Relaxed point defects in Ni3Y (P3m1)

Each is one defect in a periodic cell, named by the atoms that it adds and removes. Nearby atoms may have rearranged, and its site needn't be the most stable one. Unless it was free, the lattice is the bulk crystal's, which may come from another functional.

One Ni vacancy (Ni71Y24, net moment 13.8 μB), relaxed in r2SCAN:
95
Lattice="-9.8579 0 0 4.929 -8.5372 0 0 0 16.0983" pbc="T T T"
Ni -4.955 -5.676 0.023
Ni 0.026 -5.676 0.023
Y 2.464 -4.268 0
Ni -7.393 -1.452 0.023
Ni -2.465 -7.114 0.051
Ni -3.691 -2.13 1.935
Ni -1.238 -2.13 1.935
Ni -2.465 -0.007 1.935
Ni -3.706 -6.397 1.967
Ni -1.223 -6.397 1.967
Ni 1.236 -6.403 1.958
Ni 3.693 -6.403 1.958
Ni -4.93 -4.264 1.958
Ni 0.001 -4.264 1.958
Ni -6.159 -2.137 1.958
Ni 1.23 -2.137 1.958
Ni -7.393 -0.01 1.967
Y -2.465 -4.259 3.342
Y -4.921 -0.004 3.342
Y -0.008 -0.004 3.342
Y 2.464 -4.268 3.378
Ni -2.465 -7.114 4.034
Ni 2.464 -7.124 4.015
Ni -4.92 -2.84 4.015
Ni -0.009 -2.84 4.015
Y -4.917 -5.698 4.606
Y -0.012 -5.698 4.606
Y -7.393 -1.409 4.606
Y -2.465 -1.422 4.613
Ni -3.684 -7.818 6.109
Ni -1.245 -7.818 6.109
Ni 1.244 -7.816 6.108
Ni 3.685 -7.816 6.108
Ni -2.465 -5.706 6.109
Ni 2.464 -5.711 6.078
Ni -3.711 -3.551 6.108
Ni -1.218 -3.551 6.108
Ni -6.144 -3.547 6.078
Ni 1.215 -3.547 6.078
Ni -4.931 -1.438 6.108
Ni 0.002 -1.438 6.108
Y -5.051 -5.62 7.726
Y 0.122 -5.62 7.726
Y -7.393 -1.564 7.726
Y -2.465 -1.422 7.744
Ni -2.465 -4.254 8.09
Ni 2.464 -4.268 8.11
Ni -4.917 -0.007 8.09
Ni -0.012 -0.007 8.09
Ni 2.464 -7.213 8.416
Ni -4.843 -2.796 8.416
Ni -0.086 -2.796 8.416
Y -2.465 -7.114 9.152
Ni -5.026 -7.097 10.052
Ni 0.097 -7.097 10.052
Ni -6.194 -4.961 10.103
Ni 1.265 -4.961 10.103
Ni -3.759 -4.904 10.052
Ni -1.17 -4.904 10.052
Ni -7.393 -2.883 10.103
Ni -2.465 -2.865 10.055
Ni -8.66 -0.803 10.052
Ni -6.127 -0.803 10.052
Ni -3.714 -0.701 10.055
Ni -1.215 -0.701 10.055
Y 2.464 -7.172 11.367
Y -4.879 -2.816 11.367
Y -0.05 -2.816 11.367
Ni -4.985 -5.659 12.096
Ni 0.056 -5.659 12.096
Ni -7.393 -1.487 12.096
Ni -2.465 -1.422 12.105
Y -4.59 -8.341 12.552
Y -0.339 -8.341 12.552
Y -2.465 -4.659 12.552
Y 2.464 -4.268 12.744
Ni 2.464 -8.534 14.076
Ni 1.232 -6.419 14.137
Ni 3.697 -6.419 14.137
Ni -4.914 -4.26 14.137
Ni -0.015 -4.26 14.137
Ni -6.147 -2.125 14.137
Ni -3.7 -2.135 14.076
Ni -1.229 -2.135 14.076
Ni 1.218 -2.125 14.137
Ni -3.702 -6.4 14.244
Ni -1.227 -6.4 14.244
Ni -7.393 -0.005 14.244
Y -2.465 -4.25 16.023
Y -4.913 -0.009 16.023
Y -0.016 -0.009 16.023
Ni 2.464 -7.125 16.078
Ni -4.919 -2.84 16.078
Ni -0.01 -2.84 16.078
Ni -2.465 -1.422 16.06
